Relaxed structures from a DFT study of these cases:
- MoO2Cl2 adsorbed on a full inhibitor layer of butanethiol (bound by BuSH + OH* → C4H9S* + H2O; 4.1 per nm²) on amorphous WO3 with 4.1 OH per nm² (a model of tungsten's native oxide)
- the reaction [C4H9S]* + MoO2Cl2 → Cl* + [C4H9S]MoO2Cl at a full inhibitor layer of butanethiol (bound by BuSH + OH* → C4H9S* + H2O; 4.1 per nm²) on amorphous WO3 with 4.1 OH per nm² (a model of tungsten's native oxide)
- MoO2Cl2 adsorbed on a full inhibitor layer of butanethiol (bound by BuSH + OH* → C4H9S* + H2O; 4.1 per nm²), less one molecule per cell, on amorphous WO3 with 4.1 OH per nm² (a model of tungsten's native oxide)
- the reaction [C4H9S]* + MoO2Cl2 → Cl* + [C4H9S]MoO2Cl at a full inhibitor layer of butanethiol (bound by BuSH + OH* → C4H9S* + H2O; 4.1 per nm²), less one molecule per cell, on amorphous WO3 with 4.1 OH per nm² (a model of tungsten's native oxide)
- the reaction O-H* + MoO2Cl2 → O-MoO2Cl* + HCl at a full inhibitor layer of butanethiol (bound by BuSH + OH* → C4H9S* + H2O; 4.1 per nm²), less one molecule per cell, on amorphous WO3 with 4.1 OH per nm² (a model of tungsten's native oxide)

They can include metastable forms and reference structures, such as a clean host or a free molecule. Learned potentials proposed many of the starting structures, and made any amorphous part.

A slab (C20ClH45O69S5W24), relaxed in r2SCAN+rVV10 with the first 41 atoms held:
164
Lattice="13 0 0 -6.5 11.2583 0 0 0 30" pbc="T T F"
O 9.265 6.312 6
O 4.03 7.802 6.834
O 5.083 1.396 6.901
O 6.802 7.093 6.995
W 8.525 6.497 7.505
O 9.619 2.319 7.848
W 5.19 7.299 7.954
O -4.59 11.031 8.09
O 8.461 4.839 8.161
O -3.351 7.589 8.39
W 5.209 1.922 8.495
O -0.436 8.037 8.541
O 4.078 3.421 8.591
O 6.772 2.964 8.651
O 0 2.267 8.779
O 4.562 5.848 8.786
O 1.914 5.646 9.039
W 8.707 3.062 9.056
O 5.324 8.605 9.173
O 6.236 0.538 9.312
O -2.498 9.727 9.434
O 3.776 1.086 9.534
O 7.17 6.813 9.628
W -1.751 8.041 9.59
W 3.143 4.679 9.686
W -3.952 10.958 9.659
O -5.116 9.355 10.006
O -2.032 6.262 10.066
O 8.383 1.628 10.191
O 9.856 3.882 10.182
O 2.038 3.284 10.321
W 0.402 2.379 10.408
O 1.269 0.734 10.642
W 6.707 8.163 10.662
O -0.513 4.042 10.75
W 7.045 0.512 11.014
O 11.819 1.503 11.228
O 2.555 7.682 11.188
O 1.342 10.29 11.179
O 3.686 5.254 11.291
O -0.996 8.367 11.286
O 5.663 9.827 11.219
W -1.908 4.956 11.453
O 5.243 7.307 11.638
O 5.37 0.205 11.749
O -3.486 10.366 11.766
O 9.229 5.693 11.959
O 7.699 7.864 12.217
W 5.152 11.208 12.171
W 3.56 7.021 12.377
O 7.228 1.742 12.505
O -1.012 6.132 12.488
O 3.151 1.642 12.59
O 3.491 10.952 12.668
O 0.473 2.591 12.78
O 10.692 3.751 12.779
W 3.865 0.142 12.928
O -2.778 7.795 13.194
W -0.708 8.205 13.189
W 8.8 6.768 13.311
O 1.042 8.69 13.407
O 2.245 6.063 13.519
O 3.628 8.414 13.599
O 6.175 11.083 13.586
O -1.305 9.76 13.669
O 4.544 5.61 13.897
O 7.175 5.889 13.961
O 7.884 0.013 14.202
O 5.219 1.083 14.208
O 2.312 3.526 14.183
W 2.433 9.836 14.312
W 6.829 1.83 14.375
O 8.886 2.661 14.516
W 0.518 2.922 14.495
O 9.654 5.424 14.519
O -3.679 10.797 14.506
O 11.493 1.984 14.694
O 6.348 3.475 14.735
W 10.279 3.695 14.711
O -0.691 4.257 14.785
O -4.646 8.049 14.949
W 2.935 5.082 14.986
O 4.006 10.713 15.164
W 5.927 5.697 15.266
S -0.914 7.231 15.307
O 0.738 1.349 15.414
W -4.633 9.699 15.601
W 11.954 0.402 15.669
O 5.63 7.295 15.753
O 2.079 9.342 15.896
H -1.591 9.425 16.035
O 6.656 10.176 16.044
O 4.385 4.726 16.086
H 2.991 1.957 16.344
S 2.154 6.77 16.315
C -0.871 8.701 16.417
H 0.116 9.15 16.36
S 7.296 1.094 16.586
S 1.574 3.849 16.8
S 10.157 3.597 17.02
Cl 7.243 5.205 17.1
O -3.801 9.624 17.085
H -0.877 4.942 17.217
O 11.588 0.863 17.264
C 2.71 2.488 17.255
H 5.843 2.902 17.262
H -2.364 5.882 17.373
H 3.605 2.985 17.634
C -1.856 4.971 17.694
H 4.004 7.187 17.728
C 6.23 2.013 17.754
C -1.196 8.294 17.839
C 3.042 6.703 17.916
H -2.221 7.921 17.895
H 5.388 1.348 17.977
H 2.497 0.541 18.114
H 1.032 1.493 18.204
H 3.218 5.658 18.172
H -0.531 7.482 18.151
C 2.12 1.549 18.311
H -1.658 10.302 18.436
H 1.91 8.397 18.593
H 7.859 2.981 18.733
C -1.041 9.471 18.794
H -0.004 9.822 18.772
C 6.998 2.371 19.017
C 2.25 7.432 18.984
H 8.038 0.498 19.19
C -1.757 4.888 19.207
H 1.354 6.852 19.232
H -1.41 3.89 19.498
H -0.975 5.59 19.525
H 6.352 3.009 19.636
H 2.393 4.098 19.598
H 9.161 4.528 19.61
H -3.39 6.22 19.609
C 2.488 1.927 19.745
C 7.474 1.179 19.837
H 3.581 1.898 19.847
C 9.944 5.225 19.926
H 3.963 8.258 19.982
H 0.886 3.345 20.102
H 6.607 0.617 20.202
C 1.973 3.287 20.197
C 3.081 7.665 20.243
H -2.504 8.813 20.248
C -1.449 9.097 20.212
H 2.101 1.152 20.414
H 9.257 2.103 20.638
H 3.452 6.705 20.62
H -0.862 8.249 20.576
H -1.301 9.925 20.909
C 8.353 1.609 21.003
H 1.887 9.327 20.956
H 2.232 3.479 21.24
C 2.28 8.375 21.325
C -2.908 5.183 21.44
H 8.662 0.758 21.613
H 1.429 7.77 21.646
H 7.83 2.315 21.655
H 10.404 4.192 21.776
H -2.156 5.9 21.779
H 9.153 5.424 21.941
H 2.892 8.584 22.204

A slab (C20Cl2H46MoO72S5W24), relaxed in r2SCAN+rVV10 with the first 41 atoms held:
170
Lattice="13 0 0 -6.5 11.2583 0 0 0 32.5" pbc="T T F"
O 9.265 6.312 6
O 4.03 7.802 6.834
O 5.083 1.396 6.901
O 6.802 7.093 6.996
W 8.525 6.497 7.505
O 9.619 2.319 7.848
W 5.19 7.299 7.954
O -4.59 11.031 8.09
O 8.461 4.839 8.161
O -3.351 7.589 8.39
W 5.209 1.922 8.495
O -0.436 8.037 8.541
O 4.078 3.421 8.591
O 6.772 2.964 8.651
O 0 2.267 8.779
O 4.562 5.848 8.786
O 1.914 5.646 9.039
W 8.707 3.062 9.056
O 5.324 8.605 9.173
O 6.236 0.538 9.312
O -2.498 9.727 9.434
O 3.776 1.086 9.534
O 7.17 6.813 9.628
W -1.751 8.041 9.59
W 3.143 4.679 9.686
W -3.952 10.958 9.659
O -5.116 9.355 10.006
O -2.032 6.262 10.066
O 8.383 1.628 10.191
O 9.856 3.882 10.182
O 2.038 3.284 10.321
W 0.402 2.379 10.408
O 1.269 0.734 10.642
W 6.707 8.163 10.662
O -0.513 4.042 10.75
W 7.045 0.512 11.014
O 11.819 1.503 11.228
O 2.555 7.682 11.188
O 1.342 10.29 11.179
O 3.686 5.254 11.291
O -0.996 8.367 11.286
O 5.686 9.835 11.266
W -1.917 4.949 11.462
O 5.265 7.302 11.626
O 5.373 0.18 11.756
O -3.488 10.389 11.779
O 9.246 5.726 11.995
O 7.728 7.885 12.217
W 5.122 11.223 12.18
W 3.573 7.018 12.367
O 7.228 1.719 12.512
O -1.003 6.12 12.482
O 3.173 1.681 12.585
O 3.46 10.961 12.639
O 0.509 2.586 12.826
O 10.658 3.744 12.772
W 3.866 0.175 12.938
W -0.743 8.196 13.187
O 1.035 8.742 13.227
W 8.779 6.79 13.344
O -2.731 7.759 13.299
O 2.241 6.126 13.518
O 3.643 8.447 13.547
O -1.33 9.732 13.725
O 6.085 11.151 13.656
O 4.528 5.702 13.934
O 7.221 5.866 13.973
O 7.934 0.026 14.248
O 5.229 1.061 14.206
W 2.341 9.759 14.245
O 2.395 3.641 14.319
W 6.827 1.85 14.384
O 8.743 2.787 14.468
W 0.648 3.03 14.514
O -3.719 10.879 14.507
O 9.69 5.455 14.57
W 10.213 3.71 14.721
O 11.082 1.812 14.779
O 6.276 3.474 14.759
O -0.775 4.123 14.754
O -4.66 8.104 14.941
W 2.925 5.32 15.089
O 3.942 10.477 15.225
W 5.971 5.642 15.315
S -0.513 7.166 15.287
O 0.554 1.524 15.482
W 11.78 0.362 15.612
W -4.642 9.757 15.609
O 1.787 9.062 15.721
O 5.755 7.221 15.892
O 6.661 10.26 16.012
O 4.356 4.729 16.07
O 2.748 6.824 16.087
H 2.23 7.686 16.053
H -0.641 9.443 16.124
C -0.943 8.474 16.517
S 7.302 1.089 16.57
H -2.028 8.444 16.607
H 2.651 2.279 16.826
S 1.33 4.326 16.795
S 10.125 3.582 17.03
H -1.217 5.303 17.107
O -3.812 9.685 17.095
S 7.177 5.029 17.222
O 11.458 0.691 17.293
H 5.756 2.755 17.448
C 2.398 3.04 17.568
H -2.815 5.881 17.622
C -2.08 5.073 17.73
C 6.168 1.81 17.806
H 0.784 8.118 17.767
H 5.35 1.091 17.914
H 3.319 3.544 17.865
C -0.3 8.21 17.866
H 4.602 6.397 18.039
H 6.912 7.269 18.089
H -0.664 7.266 18.277
Cl 3.029 10.132 18.405
H -0.173 10.269 18.431
H 0.703 2.065 18.49
C 6.699 6.275 18.485
H 2.411 0.414 18.798
C 1.69 2.444 18.772
C -0.622 9.353 18.829
C 5.239 6.136 18.887
H -1.705 9.516 18.855
H 7.688 2.771 18.951
C 6.941 1.987 19.106
H 5.026 5.089 19.131
H -1.009 3.975 19.227
C -1.682 4.835 19.176
O 6.361 10.678 19.173
H 7.498 1.07 19.331
H 3.584 1.602 19.334
H 7.358 6.076 19.334
Mo 11.295 0.007 19.393
C 2.528 1.325 19.391
H 1.522 3.238 19.509
H -1.099 5.704 19.505
H 2.782 7.169 19.549
O 11.332 1.658 19.747
H 9.565 3.763 19.794
H 5.122 8.061 19.832
H 5.353 3.135 20.011
C 10.148 4.628 20.126
H 9.485 5.5 20.073
C 4.876 7.022 20.072
H 0.991 8.96 20.224
C -0.093 9.091 20.233
C 6.054 2.341 20.295
C 3.397 6.903 20.412
H 5.441 1.474 20.564
H 3.143 5.879 20.7
H -0.537 8.187 20.658
C 2.166 1.056 20.845
H 5.487 6.755 20.942
H -0.323 9.921 20.903
H 1.104 0.83 20.951
H 2.726 0.207 21.242
H 3.123 7.564 21.236
H 7.426 3.706 21.264
H 2.387 1.927 21.467
C 6.876 2.79 21.495
Cl 4.27 10.447 21.465
H -1.752 3.525 21.622
C -2.39 4.408 21.559
H 7.61 2.029 21.774
H -1.819 5.266 21.923
H 9.766 4.259 22.234
H 6.246 2.986 22.364

A slab (C20Cl2H46MoO72S5W24), relaxed in r2SCAN+rVV10 with the first 41 atoms held:
170
Lattice="13 0 0 -6.5 11.2583 0 0 0 32.5" pbc="T T F"
O 9.265 6.312 6
O 4.03 7.802 6.834
O 5.083 1.396 6.901
O 6.802 7.093 6.996
W 8.525 6.497 7.505
O 9.619 2.319 7.848
W 5.19 7.299 7.954
O -4.59 11.031 8.09
O 8.461 4.839 8.161
O -3.351 7.589 8.39
W 5.209 1.922 8.495
O -0.436 8.037 8.541
O 4.078 3.421 8.591
O 6.772 2.964 8.651
O 0 2.267 8.779
O 4.562 5.848 8.786
O 1.914 5.646 9.039
W 8.707 3.062 9.056
O 5.324 8.605 9.173
O 6.236 0.538 9.312
O -2.498 9.727 9.434
O 3.776 1.086 9.534
O 7.17 6.813 9.628
W -1.751 8.041 9.59
W 3.143 4.679 9.686
W -3.952 10.958 9.659
O -5.116 9.355 10.006
O -2.032 6.262 10.066
O 8.383 1.628 10.191
O 9.856 3.882 10.182
O 2.038 3.284 10.321
W 0.402 2.379 10.408
O 1.269 0.734 10.642
W 6.707 8.163 10.662
O -0.513 4.042 10.75
W 7.045 0.512 11.014
O 11.819 1.503 11.228
O 2.555 7.682 11.188
O 1.342 10.29 11.179
O 3.686 5.254 11.291
O -0.996 8.367 11.286
O 5.683 9.837 11.27
W -1.915 4.95 11.462
O 5.266 7.305 11.63
O 5.373 0.175 11.759
O -3.489 10.385 11.778
O 9.248 5.73 11.996
O 7.734 7.886 12.216
W 5.122 11.225 12.187
W 3.573 7.024 12.369
O 7.231 1.697 12.523
O -0.997 6.116 12.474
O 3.172 1.686 12.571
O 3.459 10.967 12.651
O 0.509 2.579 12.825
O 10.654 3.74 12.772
W 3.862 0.18 12.931
W -0.743 8.213 13.185
O 1.033 8.775 13.223
W 8.783 6.791 13.347
O -2.721 7.755 13.305
O 2.236 6.132 13.516
O 3.633 8.451 13.55
O 6.085 11.141 13.663
O -1.34 9.734 13.751
O 4.525 5.715 13.932
O 7.22 5.881 13.972
O 5.223 1.066 14.199
O 7.947 0.047 14.3
O 2.392 3.649 14.307
W 2.338 9.769 14.259
W 6.823 1.846 14.396
O 8.737 2.767 14.483
W 0.65 3.024 14.512
O -3.727 10.895 14.499
O 9.685 5.444 14.567
O 6.281 3.485 14.732
W 10.207 3.695 14.715
O 11.078 1.795 14.783
O -0.778 4.104 14.763
O -4.642 8.112 14.951
W 2.925 5.324 15.083
S -0.464 7.112 15.234
O 3.95 10.461 15.243
W 5.972 5.651 15.315
O 0.554 1.521 15.482
W 11.783 0.355 15.626
W -4.621 9.767 15.617
O 1.766 9.053 15.72
O 5.75 7.228 15.894
O 6.682 10.266 16.038
O 4.36 4.732 16.062
O 2.741 6.819 16.093
H 2.218 7.679 16.063
H -0.928 9.275 16.248
S 7.172 1.145 16.633
C -1.016 8.24 16.576
H 2.695 2.278 16.706
H -2.071 8.006 16.73
S 1.36 4.3 16.799
S 10.108 3.585 17.022
H 5.549 2.867 17.118
H -1.188 5.252 17.063
O -3.757 9.712 17.085
S 7.175 5.035 17.222
O 11.449 0.699 17.301
H 4.975 1.251 17.541
C 2.443 2.982 17.5
H -2.778 5.9 17.519
C 5.829 1.934 17.601
C -2.07 5.077 17.677
H 3.36 3.482 17.816
C -0.215 7.986 17.846
H 0.748 8.493 17.771
H 0.005 6.919 17.958
H 4.594 6.341 18.051
H 6.897 7.278 18.068
Cl 3.073 10.043 18.347
H 0.714 2.061 18.412
C 6.699 6.287 18.48
C 1.747 2.313 18.674
H 2.245 1.355 18.865
C 5.246 6.145 18.906
H -1.254 9.533 18.911
C 6.274 2.163 19.041
H 7.27 2.615 19.029
C -1.716 4.894 19.142
C -0.963 8.492 19.074
H 5.054 5.113 19.221
H -1.902 7.936 19.188
H -1.129 3.98 19.261
H 7.371 6.105 19.321
H 6.763 0.092 19.396
Mo 11.135 0.111 19.429
H 4.225 0.263 19.447
H -1.066 5.726 19.433
O 6.277 10.987 19.392
H 5.6 2.911 19.48
H 2.778 7.153 19.524
O 10.923 1.767 19.689
H 1.324 4.139 19.733
H 9.394 4.063 19.739
H 5.099 8.128 19.715
C 6.256 0.912 19.918
C 1.789 3.168 19.935
H 9.531 5.804 19.97
C 4.88 7.103 20.033
C 10.076 4.856 20.066
H 2.839 3.381 20.174
C 4.843 0.504 20.316
C -0.119 8.375 20.336
H 0.783 8.987 20.26
C 3.408 6.979 20.401
H 0.205 7.343 20.501
H 6.844 1.103 20.82
H 3.182 5.98 20.782
H 4.347 1.316 20.857
H 0.053 2.334 20.922
H 5.508 6.912 20.91
H -1.656 10.885 20.963
C 1.112 2.503 21.124
H 3.125 7.706 21.163
H -0.672 8.694 21.22
H 1.564 1.531 21.339
C -2.529 4.628 21.517
Cl 4.032 10.563 21.481
H -2.026 3.666 21.629
H -1.845 5.408 21.863
H 1.189 3.119 22.021
H 9.601 4.631 22.176

A slab (C20H46O70S5W24), relaxed in r2SCAN+rVV10 with the first 41 atoms held:
165
Lattice="13 0 0 -6.5 11.2583 0 0 0 30" pbc="T T F"
O 9.265 6.312 6
O 4.03 7.802 6.834
O 5.083 1.396 6.901
O 6.802 7.093 6.995
W 8.525 6.497 7.505
O 9.619 2.319 7.848
W 5.19 7.299 7.954
O -4.59 11.031 8.09
O 8.461 4.839 8.161
O -3.351 7.589 8.39
W 5.209 1.922 8.495
O -0.436 8.037 8.541
O 4.078 3.421 8.591
O 6.772 2.964 8.651
O 0 2.267 8.779
O 4.562 5.848 8.786
O 1.914 5.646 9.039
W 8.707 3.062 9.056
O 5.324 8.605 9.173
O 6.236 0.538 9.312
O -2.498 9.727 9.434
O 3.776 1.086 9.534
O 7.17 6.813 9.628
W -1.751 8.041 9.59
W 3.143 4.679 9.686
W -3.952 10.958 9.659
O -5.116 9.355 10.006
O -2.032 6.262 10.066
O 8.383 1.628 10.191
O 9.856 3.882 10.182
O 2.038 3.284 10.321
W 0.402 2.379 10.408
O 1.269 0.734 10.642
W 6.707 8.163 10.662
O -0.513 4.042 10.75
W 7.045 0.512 11.014
O 11.819 1.503 11.228
O 2.555 7.682 11.188
O 1.342 10.29 11.179
O 3.686 5.254 11.291
O -0.996 8.367 11.286
O 5.671 9.833 11.256
W -1.91 4.956 11.456
O 5.263 7.304 11.634
O 5.374 0.178 11.761
O -3.489 10.381 11.776
O 9.251 5.734 11.983
O 7.733 7.877 12.214
W 5.128 11.219 12.189
W 3.573 7.025 12.369
O 7.23 1.696 12.527
O -0.989 6.115 12.471
O 3.17 1.68 12.576
O 3.467 10.957 12.676
O 0.504 2.586 12.807
O 10.645 3.74 12.762
W 3.86 0.172 12.932
W -0.718 8.219 13.183
O 1.041 8.776 13.244
W 8.795 6.783 13.346
O -2.718 7.751 13.311
O 2.231 6.13 13.517
O 3.626 8.441 13.565
O 6.121 11.118 13.632
O -1.334 9.734 13.748
O 4.514 5.7 13.927
O 7.215 5.871 13.965
O 5.217 1.064 14.208
O 7.933 0.035 14.31
O 2.367 3.648 14.296
W 2.375 9.784 14.3
W 6.823 1.83 14.395
O 8.744 2.725 14.483
W 0.629 3.014 14.497
O -3.724 10.885 14.499
O 9.672 5.424 14.551
O 11.131 1.814 14.718
O 6.294 3.476 14.731
W 10.21 3.666 14.69
O -0.781 4.118 14.761
O -4.653 8.108 14.951
W 2.914 5.313 15.076
S -0.475 7.097 15.232
W 5.967 5.631 15.295
O 3.938 10.489 15.272
O 0.591 1.503 15.461
W -4.632 9.763 15.611
W 11.805 0.386 15.652
O 1.791 9.05 15.753
O 5.746 7.208 15.88
O 4.349 4.71 16.049
O 6.676 10.261 16.046
O 2.724 6.799 16.102
H 2.208 7.664 16.053
H -0.938 9.265 16.236
S 7.151 1.144 16.648
H 2.802 2.337 16.618
C -1.039 8.23 16.561
H -2.099 8.007 16.699
S 1.356 4.269 16.803
S 10.075 3.567 17
H 5.482 2.836 17.065
H -1.179 5.19 17.075
O -3.772 9.707 17.085
S 7.15 5.023 17.23
O 11.49 0.829 17.264
H 4.912 1.212 17.457
C 2.446 2.937 17.457
H -2.754 5.875 17.525
C 5.754 1.905 17.557
C -2.074 5.027 17.673
C -0.263 7.973 17.848
H 0.681 8.521 17.811
H 3.309 3.441 17.898
H -0.003 6.912 17.938
H 4.576 6.326 17.982
H 6.888 7.285 18.015
H 0.723 1.809 18.096
C 1.703 2.102 18.486
C 6.672 6.308 18.452
H 2.262 1.17 18.633
C 5.211 6.203 18.862
H -1.417 9.435 18.916
C 6.122 2.145 19.017
H 7.098 2.637 19.048
C -1.744 4.805 19.139
H -1.98 7.799 19.134
C -1.072 8.409 19.065
H -1.212 3.854 19.243
H 5.013 5.201 19.258
H 7.33 6.144 19.308
H 2.736 7.338 19.318
H 6.66 0.089 19.378
H 4.126 0.177 19.365
H 5.4 2.864 19.426
H -1.044 5.587 19.453
H 5.062 8.248 19.503
H 1.052 3.778 19.666
H 9.315 4.074 19.71
C 1.543 2.811 19.825
C 6.117 0.892 19.891
C 4.821 7.254 19.895
H 9.545 5.796 19.964
C 10.039 4.822 20.054
H 2.536 3.039 20.229
C 3.334 7.179 20.219
C 4.709 0.436 20.251
H 0.587 8.988 20.333
H -0.247 1.756 20.434
C -0.268 8.308 20.353
H 0.128 7.298 20.496
H 3.069 6.196 20.62
H 6.674 1.097 20.809
H 4.173 1.229 20.78
C 0.75 1.98 20.822
H 5.414 7.124 20.806
H -1.777 10.815 20.896
H 1.246 1.026 21.016
H 3.042 7.931 20.954
H -0.874 8.554 21.226
C -2.591 4.56 21.507
H 10.884 3.582 21.615
H 0.634 2.498 21.776
H -1.886 5.312 21.87
H 9.533 4.582 22.157

A slab (C20H46O70S5W24), relaxed in r2SCAN+rVV10 with the first 41 atoms held:
165
Lattice="13 0 0 -6.5 11.2583 0 0 0 30" pbc="T T F"
O 9.265 6.312 6
O 4.03 7.802 6.834
O 5.083 1.396 6.901
O 6.802 7.093 6.995
W 8.525 6.497 7.505
O 9.619 2.319 7.848
W 5.19 7.299 7.954
O -4.59 11.031 8.09
O 8.461 4.839 8.161
O -3.351 7.589 8.39
W 5.209 1.922 8.495
O -0.436 8.037 8.541
O 4.078 3.421 8.591
O 6.772 2.964 8.651
O 0 2.267 8.779
O 4.562 5.848 8.786
O 1.914 5.646 9.039
W 8.707 3.062 9.056
O 5.324 8.605 9.173
O 6.236 0.538 9.312
O -2.498 9.727 9.434
O 3.776 1.086 9.534
O 7.17 6.813 9.628
W -1.751 8.041 9.59
W 3.143 4.679 9.686
W -3.952 10.958 9.659
O -5.116 9.355 10.006
O -2.032 6.262 10.066
O 8.383 1.628 10.191
O 9.856 3.882 10.182
O 2.038 3.284 10.321
W 0.402 2.379 10.408
O 1.269 0.734 10.642
W 6.707 8.163 10.662
O -0.513 4.042 10.75
W 7.045 0.512 11.014
O 11.819 1.503 11.228
O 2.555 7.682 11.188
O 1.342 10.29 11.179
O 3.686 5.254 11.291
O -0.996 8.367 11.286
O 5.672 9.834 11.257
W -1.909 4.958 11.457
O 5.258 7.304 11.634
O 5.37 0.193 11.758
O -3.489 10.384 11.78
O 9.251 5.729 11.964
O 7.728 7.872 12.203
W 5.134 11.22 12.192
W 3.571 7.018 12.368
O 7.234 1.699 12.532
O -0.994 6.122 12.481
O 3.165 1.673 12.604
O 3.472 10.956 12.68
O 0.5 2.595 12.819
O 10.656 3.749 12.765
W 3.864 0.164 12.941
W -0.716 8.207 13.184
W 8.792 6.772 13.331
O -2.733 7.756 13.298
O 1.042 8.754 13.267
O 2.233 6.131 13.531
O 3.636 8.436 13.566
O 6.131 11.12 13.633
O -1.33 9.737 13.715
O 4.51 5.663 13.908
O 7.209 5.84 13.924
O 5.231 1.064 14.213
O 7.923 0.013 14.301
O 2.363 3.642 14.315
W 2.394 9.78 14.3
W 6.835 1.831 14.402
O 8.769 2.731 14.478
W 0.623 3.021 14.51
O 9.667 5.438 14.542
O -3.709 10.86 14.519
O 11.168 1.845 14.713
W 10.222 3.686 14.698
O 6.316 3.469 14.786
O -0.773 4.153 14.767
O 8.284 8.1 14.898
W 2.92 5.309 15.087
W 5.966 5.646 15.267
S -0.557 7.165 15.29
O 3.945 10.518 15.258
O 0.603 1.504 15.475
W -4.664 9.738 15.59
W 11.812 0.406 15.654
O 5.735 7.25 15.765
O 1.847 9.054 15.77
O 4.364 4.729 16.062
O 2.738 6.799 16.105
H 2.231 7.671 16.053
H -0.442 9.457 16.1
O 6.66 10.264 16.055
C -0.902 8.542 16.467
H -1.982 8.664 16.478
S 7.255 1.12 16.627
H 2.834 2.386 16.73
S 1.343 4.298 16.813
S 10.071 3.585 17.005
H -1.184 5.221 17.093
O -3.83 9.59 17.071
H 5.687 2.865 17.237
S 7.179 5.185 17.232
O 11.482 0.838 17.265
C 2.411 2.99 17.537
H -2.743 5.861 17.641
H 7.249 7.544 17.626
C 6.052 1.957 17.717
C -2.051 5.014 17.718
H 5.209 1.269 17.831
H 0.653 7.924 17.834
C -0.402 8.211 17.861
H 0.705 1.767 17.984
H 3.235 3.503 18.038
H 4.811 6.61 17.997
H 2.897 0.45 18.191
C 6.953 6.699 18.248
H -0.955 7.357 18.262
H 5.513 8.978 18.292
H 0.032 10.238 18.405
C 1.597 2.137 18.495
H -1.624 9.751 18.741
C 5.531 6.891 18.769
H 3.152 8.311 18.752
C -0.582 9.415 18.786
H 7.601 2.866 18.867
C 2.396 0.949 19.026
C 6.7 2.276 19.055
H 7.668 6.608 19.069
H -5.761 10.821 19.071
H -1.046 3.811 19.176
C -1.651 4.723 19.155
C 5.275 8.346 19.154
H 1.244 2.754 19.328
H 5.319 3.881 19.389
H 7.024 1.352 19.547
H -0.995 5.535 19.492
H 5.355 6.232 19.626
C 3.828 8.581 19.567
H 3.189 1.303 19.693
C -4.989 11.2 19.745
H 9.508 3.791 19.752
H 3.652 9.629 19.814
C 5.763 3.063 19.966
H 5.954 8.648 19.959
C 10.169 4.589 20.108
H 9.581 5.514 20.079
H -4.41 10.346 20.103
C -0.194 9.095 20.222
H 4.935 2.424 20.287
H 0.846 8.767 20.282
H 3.56 7.977 20.438
H 1.008 0.395 20.603
H -0.82 8.296 20.629
H 7.262 4.335 20.871
H -0.308 9.967 20.87
C 6.484 3.632 21.181
C -2.397 4.294 21.536
H -1.83 3.361 21.584
H 6.968 2.841 21.759
H 5.798 4.16 21.845
H -1.757 5.091 21.924
H 9.745 4.199 22.203
